Relaxed structures from a DFT study of Si on In's site at the P core of the 30° Shockley partial in InP (F-43m)

They can include metastable forms and reference structures, such as a clean host or a free molecule. Learned potentials proposed many of the starting structures, and made any amorphous part.

The host after the guest has left (288 In and 288 P atoms), relaxed in r2SCAN:
576
Lattice="22.3452 -20.4671 0.9988 21.172 20.4671 -0.9253 0 0 16.707" pbc="T T T"
P 13.012 9.784 -0.401
P 27.525 9.794 -0.251
In 15.437 10.622 -0.274
In 29.92 10.678 -0.338
P 15.468 13.19 -0.252
P 17.897 6.384 -0.225
P 25.151 6.381 -0.185
In 20.311 7.227 -0.187
In 27.549 7.246 -0.249
P 20.291 9.784 -0.205
In 22.704 10.637 -0.199
P 22.714 13.192 -0.163
In 17.895 14.035 -0.171
In 25.125 14.057 -0.199
P 22.816 2.969 -0.099
In 25.211 3.829 -0.125
P 17.961 16.597 -0.078
P 25.162 16.606 -0.114
In 20.393 17.464 -0.052
In 22.948 0.417 0.04
P 13.345 -0.431 0.07
In 13.469 -2.976 0.248
In 28.002 -2.999 0.247
P 30.528 -7.244 0.399
In 11.147 -6.396 0.436
P 11.104 -3.87 0.419
P 32.967 -3.76 0.377
In 32.946 -6.357 0.491
P 8.746 -7.255 0.622
In 6.395 -2.967 0.749
In 35.418 -3.025 0.811
P 6.516 -0.421 0.943
In 4.16 0.436 0.968
P 42.925 -0.444 1.127
P 35.719 -0.458 1.184
In 40.548 0.431 1.18
P 4.425 2.988 1.253
In 6.894 3.783 1.343
P 6.934 6.359 1.442
In 35.995 3.938 1.472
P 35.985 6.467 1.54
In 33.557 0.678 1.588
In 9.369 7.181 1.621
P 11.884 2.917 1.742
P 33.573 3.159 1.698
In 31.15 7.306 1.715
P 31.137 9.844 1.736
In 11.797 10.648 1.67
P 9.793 -0.56 1.77
P 14.247 6.375 1.768
P 28.766 6.409 1.839
P 16.658 9.784 1.825
In 26.313 10.641 1.843
In 14.282 3.808 1.85
In 28.797 3.862 1.881
P 21.526 6.375 1.909
In 16.666 7.22 1.853
In 23.932 7.23 1.9
P 23.908 9.782 1.887
In 19.078 10.629 1.881
P 19.101 13.19 1.917
P 26.31 13.189 1.88
In 21.52 14.047 1.935
P 19.18 2.974 1.956
P 26.424 2.971 1.971
In 21.587 3.82 1.975
P 21.58 16.605 2.027
In 24.003 17.477 1.997
P 16.899 -0.422 2.136
P 24.196 -0.444 2.125
P 31.393 -0.435 2.099
In 19.304 0.421 2.114
In 26.587 0.421 2.104
In 12.062 0.367 2.153
P 19.533 -17.479 2.289
In 21.953 -16.618 2.252
P 22.014 -14.059 2.337
P 19.59 -7.231 2.347
In 22.001 -6.391 2.338
P 21.936 -3.836 2.261
In 17.063 -2.972 2.274
In 24.346 -2.997 2.277
In 17.227 -13.169 2.384
In 24.437 -13.213 2.351
P 24.454 -10.651 2.377
P 17.211 -10.624 2.413
In 19.622 -9.783 2.37
In 26.879 -9.819 2.427
P 26.868 -7.252 2.392
In 14.735 -6.367 2.42
P 14.666 -3.818 2.358
P 29.254 -3.835 2.37
In 31.682 -2.998 2.427
In 12.365 -9.755 2.537
In 29.289 -6.409 2.469
In 9.916 -2.941 2.522
P 31.73 -10.7 2.57
P 12.329 -7.207 2.55
P 34.162 -7.233 2.608
In 7.539 -6.412 2.724
In 36.597 -6.422 2.826
P 7.553 -3.882 2.807
P 36.647 -3.847 2.911
In 39.099 -3.016 3.009
P 3.005 -0.43 3.087
In 7.881 0.397 3.051
P 39.291 -0.452 3.236
In 0.617 0.43 3.154
In 36.94 0.478 3.303
P 8.111 2.944 3.462
P 37.109 3.017 3.553
In 34.782 7.297 3.643
P 10.586 6.307 3.741
In 10.573 3.714 3.759
In 32.326 3.957 3.804
P 32.366 6.481 3.795
In 13 7.198 3.838
P 13.01 9.779 3.779
In 29.926 10.676 3.835
In 27.546 7.254 3.929
P 27.526 9.801 3.925
In 15.433 10.627 3.903
P 15.46 13.199 3.926
P 15.528 2.966 3.971
P 29.993 3.007 3.986
In 17.945 3.813 4.03
In 25.205 3.831 4.049
P 17.89 6.373 3.954
P 25.15 6.383 3.987
In 20.306 7.22 3.992
P 20.29 9.779 3.972
In 22.703 10.635 3.979
P 22.718 13.192 4.016
In 17.89 14.037 4.004
In 25.13 14.056 3.983
P 22.814 2.968 4.07
P 17.948 16.601 4.097
P 25.179 16.611 4.074
In 20.381 17.464 4.12
P 27.789 -0.455 4.217
P 20.57 -0.438 4.186
In 15.648 0.414 4.218
In 22.961 0.416 4.188
In 30.142 0.472 4.16
P 23.14 -17.477 4.337
In 25.574 -16.627 4.344
In 20.707 -2.989 4.334
P 13.228 -0.429 4.338
In 18.36 -16.604 4.388
P 25.637 -14.065 4.442
In 20.817 -13.2 4.429
P 23.218 -7.243 4.434
In 18.371 -6.386 4.431
P 18.307 -3.835 4.35
P 25.579 -3.849 4.384
In 27.995 -3.009 4.434
P 18.4 -14.05 4.464
In 28.069 -13.234 4.516
P 28.093 -10.664 4.53
P 20.823 -10.644 4.456
In 16.001 -9.782 4.506
In 23.24 -9.802 4.461
P 15.967 -7.237 4.485
In 25.637 -6.411 4.469
In 13.456 -2.973 4.455
P 13.594 -10.634 4.588
In 30.52 -9.825 4.639
P 30.526 -7.243 4.581
P 32.969 -3.772 4.578
In 32.947 -6.37 4.676
In 11.116 -6.34 4.652
P 11.049 -3.774 4.675
P 8.736 -7.252 4.802
In 6.427 -3.003 4.933
In 35.417 -3.013 5
P 6.656 -0.447 5.14
In 4.252 0.426 5.178
P 42.878 -0.44 5.28
In 40.493 0.434 5.344
P 35.683 -0.442 5.365
P 4.435 2.985 5.436
In 6.881 3.819 5.525
P 6.929 6.383 5.621
In 35.983 3.933 5.671
P 35.978 6.463 5.723
In 9.368 7.188 5.801
In 11.797 10.649 5.849
In 33.528 0.68 5.887
P 11.836 2.878 5.934
P 33.557 3.162 5.892
P 14.231 6.35 5.95
In 31.141 7.302 5.896
P 31.135 9.836 5.907
In 14.265 3.778 6.034
P 28.756 6.407 6.012
In 16.654 7.207 6.029
P 16.651 9.773 5.998
In 26.313 10.633 6.024
P 19.196 2.973 6.128
P 26.408 2.967 6.143
In 28.778 3.863 6.077
P 21.531 6.375 6.084
In 23.937 7.227 6.077
P 23.907 9.779 6.065
In 19.072 10.622 6.056
P 19.096 13.184 6.088
P 26.305 13.181 6.065
In 21.515 14.043 6.109
In 21.6 3.821 6.152
P 21.571 16.602 6.196
In 23.989 17.477 6.174
P 24.162 -0.452 6.292
P 16.983 -0.439 6.257
P 31.359 -0.449 6.283
In 19.367 0.422 6.261
In 26.542 0.416 6.278
In 21.943 -16.618 6.43
P 21.929 -3.841 6.434
In 17.1 -2.989 6.435
P 19.519 -17.479 6.469
P 22.006 -14.06 6.514
In 24.43 -13.213 6.529
In 19.618 -9.787 6.546
P 19.585 -7.236 6.522
In 21.996 -6.396 6.514
P 14.714 -3.861 6.502
In 24.337 -3.003 6.453
In 12.097 0.377 6.531
In 17.22 -13.174 6.564
P 24.448 -10.652 6.554
P 17.206 -10.629 6.589
In 26.874 -9.822 6.612
P 26.862 -7.254 6.573
In 14.76 -6.407 6.582
P 29.244 -3.839 6.555
In 31.672 -3.008 6.627
P 31.729 -10.696 6.749
In 12.381 -9.818 6.686
P 12.366 -7.282 6.671
In 29.283 -6.412 6.653
P 34.162 -7.235 6.792
In 7.537 -6.438 6.916
In 9.934 -3.1 6.905
In 36.592 -6.408 7.007
P 7.53 -3.901 7.023
P 36.634 -3.833 7.103
In 39.086 -3.008 7.187
P 2.98 -0.429 7.233
In 0.594 0.432 7.292
In 7.662 0.422 7.347
P 39.26 -0.445 7.41
In 36.892 0.466 7.539
P 8.089 2.951 7.631
P 37.093 3.013 7.748
P 9.94 -0.638 7.765
In 34.772 7.287 7.835
P 10.577 6.305 7.919
In 10.567 3.715 7.966
In 32.319 3.956 8.014
P 32.352 6.484 7.97
In 12.995 7.195 8.018
P 13.007 9.776 7.956
In 29.917 10.65 8.015
P 15.561 2.969 8.142
P 17.9 6.384 8.128
In 27.547 7.237 8.116
P 20.29 9.782 8.148
P 27.52 9.783 8.104
In 15.431 10.622 8.076
P 15.461 13.192 8.094
P 29.98 3 8.156
In 17.969 3.828 8.201
In 25.213 3.823 8.237
P 25.149 6.375 8.167
In 20.314 7.225 8.167
In 22.702 10.632 8.157
P 22.707 13.187 8.194
In 17.889 14.034 8.176
In 25.117 14.045 8.166
In 30.09 0.459 8.329
P 22.819 2.965 8.251
P 17.95 16.596 8.262
P 25.141 16.595 8.253
In 20.378 17.465 8.293
P 27.735 -0.457 8.376
P 20.571 -0.436 8.374
In 15.863 0.43 8.362
In 22.964 0.413 8.377
P 23.134 -17.478 8.511
In 25.568 -16.626 8.526
P 18.314 -3.838 8.531
In 20.712 -2.988 8.513
P 13.531 -0.492 8.453
In 18.338 -16.606 8.57
P 18.392 -14.052 8.644
P 25.633 -14.065 8.617
In 20.808 -13.202 8.607
P 20.817 -10.646 8.634
In 23.234 -9.804 8.639
P 23.21 -7.246 8.611
In 18.373 -6.39 8.611
In 25.628 -6.414 8.649
P 25.565 -3.854 8.561
In 13.551 -3.045 8.618
In 27.977 -3.005 8.615
In 28.068 -13.243 8.71
P 28.091 -10.671 8.713
In 15.997 -9.792 8.688
P 15.971 -7.245 8.669
P 13.59 -10.642 8.772
In 30.517 -9.826 8.819
P 30.525 -7.245 8.76
In 11.186 -6.565 8.812
P 11.232 -4.059 8.83
P 32.975 -3.768 8.761
In 32.945 -6.359 8.856
P 8.746 -7.283 8.982
In 6.368 -2.991 9.132
In 35.417 -2.938 9.193
P 6.436 -0.446 9.38
P 42.894 -0.441 9.437
In 4.095 0.444 9.386
In 40.516 0.431 9.491
P 35.585 -0.388 9.573
P 4.413 2.989 9.622
In 6.883 3.779 9.733
P 6.929 6.353 9.809
In 35.925 3.904 9.867
P 35.973 6.445 9.908
P 9.996 -0.659 10.019
In 9.364 7.18 9.986
In 11.794 10.649 10.027
P 11.9 2.902 10.088
P 33.52 3.13 10.055
P 14.249 6.371 10.122
In 31.138 7.304 10.075
P 31.137 9.836 10.089
In 14.305 3.806 10.204
P 28.763 6.389 10.196
In 16.668 7.22 10.206
P 16.655 9.782 10.173
P 23.913 9.783 10.242
In 19.075 10.627 10.234
In 26.319 10.641 10.202
P 26.319 13.19 10.237
P 19.202 2.978 10.307
P 26.425 2.966 10.331
In 21.605 3.825 10.331
In 28.811 3.838 10.279
P 21.536 6.38 10.262
In 23.942 7.23 10.257
P 19.091 13.187 10.266
In 21.508 14.042 10.289
P 31.256 -0.463 10.389
P 21.553 16.598 10.375
In 23.968 17.47 10.358
P 17.015 -0.434 10.483
P 24.169 -0.449 10.484
In 12.274 0.377 10.479
In 19.393 0.428 10.468
In 26.555 0.414 10.469
P 19.516 -17.481 10.64
In 21.935 -16.617 10.605
P 21.927 -3.84 10.617
In 17.123 -2.986 10.625
In 24.335 -3.001 10.634
P 22.003 -14.06 10.689
In 17.209 -13.181 10.746
In 24.426 -13.216 10.707
P 24.443 -10.655 10.732
In 19.614 -9.789 10.726
P 19.584 -7.236 10.704
In 21.994 -6.395 10.694
P 14.745 -3.867 10.712
P 29.224 -3.855 10.729
In 33.495 0.664 10.685
P 17.204 -10.633 10.772
In 26.869 -9.828 10.792
P 26.853 -7.263 10.751
In 14.772 -6.412 10.771
In 29.272 -6.419 10.828
In 10 -3.117 10.849
In 31.636 -2.974 10.775
P 31.727 -10.702 10.926
In 12.393 -9.845 10.894
P 12.393 -7.319 10.904
P 34.163 -7.234 10.967
In 7.552 -6.413 11.087
In 36.596 -6.413 11.174
P 7.575 -3.873 11.171
P 36.655 -3.845 11.257
In 39.105 -3.014 11.36
P 2.901 -0.44 11.443
In 7.893 0.32 11.424
In 0.539 0.438 11.49
P 39.346 -0.461 11.572
In 36.968 0.384 11.653
P 8.162 2.88 11.798
P 37.096 2.961 11.908
In 34.78 7.29 12.015
In 10.614 3.698 12.137
P 10.591 6.295 12.088
P 13.009 9.778 12.131
In 32.378 3.999 12.176
P 32.352 6.52 12.158
In 13.002 7.198 12.193
In 29.926 10.671 12.191
P 15.557 2.974 12.321
P 30.042 2.969 12.343
P 17.901 6.383 12.305
P 25.156 6.38 12.345
In 20.315 7.227 12.344
In 27.554 7.246 12.288
P 20.292 9.784 12.324
P 27.529 9.794 12.281
In 15.433 10.624 12.253
In 22.705 10.637 12.333
P 15.46 13.192 12.27
In 25.126 14.056 12.336
P 22.822 2.97 12.432
In 17.966 3.825 12.379
In 25.217 3.827 12.413
P 22.714 13.192 12.367
In 17.886 14.033 12.358
P 25.169 16.605 12.415
In 15.764 0.424 12.534
In 30.123 0.395 12.521
P 17.945 16.594 12.45
In 20.371 17.462 12.477
P 13.395 -0.451 12.612
P 27.743 -0.458 12.583
P 20.587 -0.433 12.575
In 22.977 0.418 12.569
P 23.124 -17.475 12.688
In 18.32 -16.618 12.739
In 25.561 -16.622 12.713
P 25.563 -3.854 12.742
P 18.321 -3.834 12.727
In 20.718 -2.985 12.701
P 18.392 -14.06 12.82
P 25.631 -14.061 12.797
In 20.805 -13.204 12.784
P 20.814 -10.646 12.813
In 23.231 -9.804 12.817
P 23.208 -7.245 12.791
In 18.378 -6.385 12.796
In 25.626 -6.413 12.826
In 13.507 -3.003 12.774
In 27.975 -3.006 12.789
In 28.072 -13.251 12.892
P 28.095 -10.676 12.889
In 16.004 -9.784 12.872
P 15.978 -7.238 12.863
P 30.531 -7.241 12.931
P 32.985 -3.742 12.911
P 13.605 -10.644 12.976
In 30.52 -9.823 12.995
In 11.165 -6.436 12.97
In 32.947 -6.336 13.023
P 11.146 -3.908 12.962
P 8.753 -7.26 13.156
In 6.403 -2.958 13.288
In 35.455 -2.987 13.354
P 6.542 -0.423 13.487
In 4.176 0.419 13.506
In 33.595 0.659 13.494
P 42.875 -0.445 13.644
In 40.504 0.43 13.696
P 35.836 -0.477 13.789
P 4.433 2.975 13.785
In 6.916 3.727 13.891
In 35.963 3.917 14.009
P 6.942 6.319 13.973
P 35.988 6.455 14.086
P 9.799 -0.583 14.168
P 33.579 3.106 14.228
In 9.368 7.171 14.152
In 11.793 10.65 14.199
P 11.892 2.902 14.277
P 14.249 6.37 14.298
In 31.141 7.317 14.26
P 31.136 9.85 14.272
In 14.29 3.801 14.383
In 28.816 3.843 14.405
P 21.534 6.38 14.439
P 28.766 6.396 14.371
In 16.666 7.22 14.381
In 23.94 7.232 14.431
P 16.657 9.784 14.351
P 23.913 9.784 14.418
In 19.077 10.628 14.411
In 26.319 10.644 14.375
P 19.097 13.188 14.444
P 26.318 13.191 14.411
P 19.195 2.979 14.487
P 26.431 2.97 14.507
In 21.599 3.825 14.507
In 21.515 14.046 14.462
P 21.569 16.602 14.549
In 23.988 17.476 14.52
P 16.967 -0.426 14.646
P 31.495 -0.38 14.601
In 19.355 0.427 14.64
P 24.174 -0.445 14.68
In 12.064 0.342 14.669
In 26.56 0.419 14.661
P 19.515 -17.48 14.812
In 21.933 -16.615 14.782
P 21.93 -3.836 14.805
In 17.091 -2.977 14.8
In 24.339 -2.998 14.816
P 22.006 -14.057 14.865
In 17.221 -13.172 14.92
In 24.428 -13.208 14.883
P 24.45 -10.647 14.906
In 19.619 -9.783 14.907
P 19.585 -7.23 14.89
P 26.869 -7.249 14.923
In 14.754 -6.381 14.945
In 21.996 -6.391 14.876
P 14.704 -3.835 14.879
P 29.26 -3.828 14.894
In 31.673 -2.923 14.931
P 17.209 -10.625 14.957
In 26.877 -9.817 14.963
In 29.29 -6.399 14.997
In 9.936 -2.943 15.044
P 31.729 -10.708 15.098
In 12.38 -9.794 15.062
P 12.363 -7.259 15.06
P 34.161 -7.233 15.136
In 7.548 -6.4 15.259
P 7.56 -3.87 15.345
In 36.6 -6.432 15.358
P 36.66 -3.866 15.447
In 39.103 -3.012 15.548
P 2.947 -0.432 15.584
In 7.981 0.313 15.671
In 0.576 0.435 15.66
P 39.348 -0.458 15.796
In 36.997 0.462 15.849
P 8.149 2.897 16.004
P 37.122 3.008 16.081
In 34.776 7.314 16.177
In 10.594 3.716 16.304
In 32.361 3.948 16.291
P 10.591 6.31 16.266
P 32.367 6.481 16.326
In 13.003 7.204 16.365
P 15.547 2.976 16.499
P 30.018 3.007 16.514
In 30.192 0.463 16.63
In 17.954 3.826 16.556
P 27.821 -0.443 16.746
In 15.719 0.423 16.706
P 20.549 -0.43 16.754
P 23.134 -17.475 16.858
In 18.359 -16.604 16.919
In 25.573 -16.625 16.869
P 18.295 -3.824 16.904
P 25.586 -3.843 16.915
In 20.698 -2.982 16.878
P 18.405 -14.05 16.996
P 25.637 -14.063 16.966
In 28.078 -13.253 17.043
In 20.819 -13.198 16.962
P 20.827 -10.642 16.989
In 15.994 -9.769 17.046
In 23.242 -9.799 16.993
P 15.957 -7.221 17.039
P 23.222 -7.24 16.966
In 18.364 -6.377 16.973
In 25.64 -6.404 16.998
P 28.097 -10.677 17.057
P 13.584 -10.611 17.149
In 30.521 -9.828 17.167
